Relaxed structures from a DFT study of these cases:
- the reaction Zr* + CF3COOH(g) → Zr(CF3COO)* + H* (on O) at a top Zr atom (originally bonded to 6 O) on bare monoclinic ZrO2(-111)
- a top Zr atom (originally bonded to 6 O) carrying 1 CF3COO (the surface has 1 H on its O atoms) on bare monoclinic ZrO2(-111)

They can include metastable forms and reference structures, such as a clean host or a free molecule. Learned potentials proposed many of the starting structures, and made any amorphous part.

A slab (C2F3HO74Zr36), relaxed in r2SCAN+rVV10 with the first 36 atoms held:
116
Lattice="11.9703 0 0 -4.9808 11.1149 0 0 0 27.5" pbc="T T F"
O 8.003 3.232 6
O 2.352 6.937 6
O -3.298 10.642 6
O 10.682 0.442 6.446
O 5.031 4.147 6.446
O -0.619 7.852 6.446
O 4.436 0.532 6.537
O -1.214 4.237 6.537
O 5.106 7.942 6.537
O 8.232 0.659 6.926
Zr 9.528 2.347 6.899
O 2.582 4.364 6.926
Zr 3.877 6.052 6.899
O -3.069 8.069 6.926
Zr -1.773 9.757 6.899
O 1.8 2.027 7.142
O 8.12 5.732 7.142
O 2.47 9.437 7.142
Zr 3.832 2.599 7.155
Zr -1.819 6.304 7.155
Zr 4.501 10.009 7.155
Zr 6.307 0.128 7.431
Zr 0.589 0.353 7.428
Zr 0.657 3.833 7.431
Zr 6.909 4.058 7.428
Zr 6.976 7.538 7.431
Zr 1.258 7.763 7.428
O 5.876 2.143 7.948
O 0.226 5.848 7.948
O 6.546 9.553 7.948
O -0.562 2.257 8.149
O 5.758 5.962 8.149
O 0.108 9.667 8.149
O 8.593 3.098 8.498
O 2.943 6.803 8.498
O -2.708 10.508 8.498
O 3.777 2.963 9.129
O -1.877 6.647 9.138
O 4.442 10.377 9.14
O 6.699 0.212 9.514
O 1.036 3.918 9.516
O 7.365 7.626 9.508
O 0.245 0.312 9.738
O 6.557 4.005 9.738
O 0.916 7.717 9.734
Zr -0.109 5.773 10.049
Zr 6.204 9.487 10.043
Zr 5.556 2.065 10.057
O 4.258 0.464 10.185
O 4.916 7.886 10.178
Zr -0.287 2.304 10.328
O -1.396 4.175 10.256
Zr 6.048 5.998 10.288
Zr 0.398 9.702 10.288
Zr 8.602 3.587 10.527
Zr 2.971 7.323 10.515
Zr -2.675 11.004 10.486
O 9.74 1.726 10.601
O 4.102 5.429 10.624
O -1.563 9.132 10.587
Zr 2.807 3.843 10.736
Zr -2.854 7.54 10.749
Zr 8.44 0.143 10.781
O 1.791 1.883 11.065
O 8.105 5.586 11.067
O 2.455 9.304 11.079
O 7.306 1.984 11.306
O 1.651 5.69 11.29
O -4.002 9.401 11.29
O 4.51 2.891 11.641
O -1.069 6.676 11.657
O 5.24 10.362 11.663
O 6.092 6.595 12.283
O 0.412 10.196 12.313
O -0.221 2.743 12.383
O -2.383 11.066 12.629
O 8.945 3.637 12.706
O 3.254 7.345 12.654
O 2.463 3.748 12.844
O -3.183 7.475 12.836
O 8.088 0.057 12.879
Zr 1.524 1.766 13.252
Zr 7.734 5.554 13.345
O 6.478 3.911 13.354
Zr 2.034 5.762 13.369
Zr 2.12 9.25 13.379
Zr -3.604 9.472 13.373
Zr 7.709 2.078 13.485
Zr 4.518 3.316 13.612
Zr -1.132 7.03 13.632
Zr 5.208 10.705 13.639
O 0.289 0.171 13.735
O 0.906 7.564 13.69
O 5.757 1.563 13.884
Zr -1.271 3.615 13.948
O 0.102 5.206 13.865
Zr 5.134 7.266 13.897
O 6.465 8.935 13.908
Zr -0.488 10.973 13.915
O 9.722 1.56 14.12
O 3.904 5.363 14.25
O 3.305 1.734 14.345
O -2.345 5.517 14.298
O -1.735 9.083 14.259
O 3.994 9.152 14.351
O 6.631 6.319 14.79
O 1.025 10.087 14.809
O 0.483 2.703 14.887
O 7.878 2.949 15.536
H 0.392 2.276 15.743
O 10.004 3.443 16.073
C 8.817 3.171 16.338
C 8.483 3.063 17.844
F 7.171 3.071 18.068
F 8.983 1.903 18.311
F 9.039 4.061 18.533

A slab (C2F3HO74Zr36), relaxed in r2SCAN+rVV10 with the first 36 atoms held:
116
Lattice="11.9703 0 0 -4.9808 11.1149 0 0 0 27.5" pbc="T T F"
O 8.003 3.232 6
O 2.352 6.937 6
O -3.298 10.642 6
O 10.682 0.442 6.446
O 5.031 4.147 6.446
O -0.619 7.852 6.446
O 4.436 0.532 6.537
O -1.214 4.237 6.537
O 5.106 7.942 6.537
O 8.232 0.659 6.926
Zr 9.528 2.347 6.899
O 2.582 4.364 6.926
Zr 3.877 6.052 6.899
O -3.069 8.069 6.926
Zr -1.773 9.757 6.899
O 1.8 2.027 7.142
O 8.12 5.732 7.142
O 2.47 9.437 7.142
Zr 3.832 2.599 7.155
Zr -1.819 6.304 7.155
Zr 4.501 10.009 7.155
Zr 6.307 0.128 7.431
Zr 0.589 0.353 7.428
Zr 0.657 3.833 7.431
Zr 6.909 4.058 7.428
Zr 6.976 7.538 7.431
Zr 1.258 7.763 7.428
O 5.876 2.143 7.948
O 0.226 5.848 7.948
O 6.546 9.553 7.948
O -0.562 2.257 8.149
O 5.758 5.962 8.149
O 0.108 9.667 8.149
O 8.593 3.098 8.498
O 2.943 6.803 8.498
O -2.708 10.508 8.498
O 3.781 2.969 9.13
O -1.879 6.648 9.138
O 4.439 10.364 9.14
O 6.699 0.211 9.512
O 1.039 3.925 9.514
O 7.363 7.617 9.513
O 0.243 0.308 9.745
O 6.565 4.012 9.737
O 0.911 7.713 9.73
Zr 6.208 9.487 10.044
Zr 5.558 2.066 10.054
Zr -0.113 5.769 10.051
O 4.257 0.471 10.19
O -1.398 4.171 10.236
O 4.92 7.88 10.203
Zr -0.274 2.3 10.328
Zr 6.035 5.997 10.29
Zr 0.397 9.704 10.285
Zr 8.617 3.563 10.516
Zr 2.961 7.318 10.504
Zr -2.681 11.026 10.512
O 9.74 1.715 10.591
O 4.096 5.434 10.616
O -1.562 9.133 10.586
Zr 2.799 3.832 10.745
Zr -2.842 7.558 10.74
Zr 8.437 0.137 10.781
O 1.798 1.899 11.061
O 8.11 5.573 11.081
O 2.446 9.298 11.075
O 7.306 1.986 11.303
O 1.647 5.693 11.3
O -4.002 9.394 11.289
O 4.536 2.922 11.638
O -1.078 6.667 11.659
O 5.23 10.346 11.663
O -0.249 2.753 12.348
O 6.101 6.542 12.327
O 0.402 10.203 12.304
O 3.276 7.342 12.644
O -2.386 11.041 12.643
O 8.921 3.646 12.704
O -3.196 7.454 12.83
O 8.086 0.054 12.875
O 2.485 3.771 12.859
Zr 7.85 5.478 13.238
Zr 1.441 1.823 13.363
Zr 2.027 5.764 13.382
Zr 2.086 9.278 13.38
Zr -3.61 9.459 13.373
Zr 7.723 2.076 13.495
O 6.492 3.948 13.473
Zr 4.522 3.296 13.607
Zr -1.132 7.028 13.64
O 0.908 7.581 13.643
Zr 5.207 10.695 13.639
O 0.255 0.123 13.689
O 5.754 1.554 13.813
Zr 5.048 7.286 13.836
O 0.119 5.249 13.92
O 6.451 8.866 13.903
Zr -0.523 10.991 13.894
O 9.711 1.54 14.122
Zr -1.148 3.533 14.057
O 3.328 1.742 14.341
O 3.925 5.419 14.288
O -2.353 5.517 14.315
O -1.742 9.059 14.259
O 3.981 9.13 14.34
O 0.446 2.67 14.825
O 1.003 10.103 14.802
O 6.67 6.319 14.911
O 7.784 2.856 15.575
H 6.504 5.667 15.601
O 9.882 3.471 16.112
C 8.691 3.243 16.359
F 7.303 4.564 17.723
C 8.183 3.534 17.789
F 7.538 2.481 18.297
F 9.157 3.88 18.619

A slab (C2F3HO74Zr36), relaxed in r2SCAN+rVV10 with the first 36 atoms held:
116
Lattice="11.9703 0 0 -4.9808 11.1149 0 0 0 27.5" pbc="T T F"
O 8.003 3.232 6
O 2.352 6.937 6
O -3.298 10.642 6
O 10.682 0.442 6.446
O 5.031 4.147 6.446
O -0.619 7.852 6.446
O 4.436 0.532 6.537
O -1.214 4.237 6.537
O 5.106 7.942 6.537
O 8.232 0.659 6.926
Zr 9.528 2.347 6.899
O 2.582 4.364 6.926
Zr 3.877 6.052 6.899
O -3.069 8.069 6.926
Zr -1.773 9.757 6.899
O 1.8 2.027 7.142
O 8.12 5.732 7.142
O 2.47 9.437 7.142
Zr 3.832 2.599 7.155
Zr -1.819 6.304 7.155
Zr 4.501 10.009 7.155
Zr 6.307 0.128 7.431
Zr 0.589 0.353 7.428
Zr 0.657 3.833 7.431
Zr 6.909 4.058 7.428
Zr 6.976 7.538 7.431
Zr 1.258 7.763 7.428
O 5.876 2.143 7.948
O 0.226 5.848 7.948
O 6.546 9.553 7.948
O -0.562 2.257 8.149
O 5.758 5.962 8.149
O 0.108 9.667 8.149
O 8.593 3.098 8.498
O 2.943 6.803 8.498
O -2.708 10.508 8.498
O 3.775 2.952 9.134
O -1.886 6.642 9.145
O 4.445 10.361 9.14
O 6.695 0.209 9.509
O 1.033 3.914 9.523
O 7.369 7.625 9.512
O 0.243 0.306 9.741
O 6.561 4.005 9.739
O 0.915 7.72 9.732
Zr 5.544 2.064 10.049
Zr -0.126 5.788 10.074
Zr 6.217 9.478 10.05
O 4.255 0.471 10.203
O 4.92 7.889 10.189
Zr -0.289 2.299 10.328
O -1.395 4.168 10.266
Zr 6.05 6.003 10.276
Zr 0.395 9.699 10.29
Zr 8.61 3.591 10.521
Zr 2.971 7.32 10.509
Zr -2.68 10.998 10.487
O 9.728 1.714 10.577
O 4.098 5.428 10.593
O -1.565 9.141 10.579
Zr 2.808 3.848 10.736
Zr 8.45 0.12 10.757
Zr -2.828 7.531 10.789
O 1.788 1.883 11.062
O 8.09 5.588 11.083
O 2.45 9.301 11.076
O 7.288 1.964 11.301
O 1.664 5.693 11.273
O -3.998 9.392 11.301
O 4.559 2.935 11.663
O -1.077 6.689 11.675
O 5.246 10.365 11.675
O 6.043 6.539 12.289
O 0.409 10.19 12.319
O -0.27 2.669 12.398
O -2.401 11.068 12.634
O 8.905 3.58 12.651
O 3.249 7.343 12.652
O 2.454 3.733 12.831
O 8.116 0.045 12.861
O -3.191 7.482 12.882
Zr 1.511 1.756 13.243
Zr 7.694 5.546 13.331
Zr 2.015 5.76 13.348
Zr 7.678 2.039 13.391
Zr 2.1 9.228 13.376
Zr -3.624 9.475 13.385
Zr 4.5 3.299 13.643
O 6.524 3.862 13.618
O 0.247 0.168 13.714
O 0.08 5.159 13.702
O 0.902 7.545 13.68
Zr 5.182 10.718 13.658
Zr -1.15 7.004 13.768
O 5.751 1.536 13.912
Zr 5.112 7.27 13.903
O 6.42 8.95 13.886
Zr -0.507 10.942 13.929
Zr -1.28 3.612 13.959
O -2.415 5.42 14.183
O 9.551 1.652 14.308
O 3.885 5.344 14.252
O -1.758 9.122 14.279
O 3.292 1.739 14.356
O 3.976 9.166 14.356
O 6.624 6.364 14.787
O 1.02 10.068 14.809
O 0.459 2.642 14.854
H 0.649 2.727 15.79
O -0.816 6.552 15.943
O -1.121 4.307 16.125
C -0.944 5.47 16.558
C -0.803 5.542 18.099
F 0.362 4.961 18.454
F -0.797 6.791 18.554
F -1.793 4.876 18.702
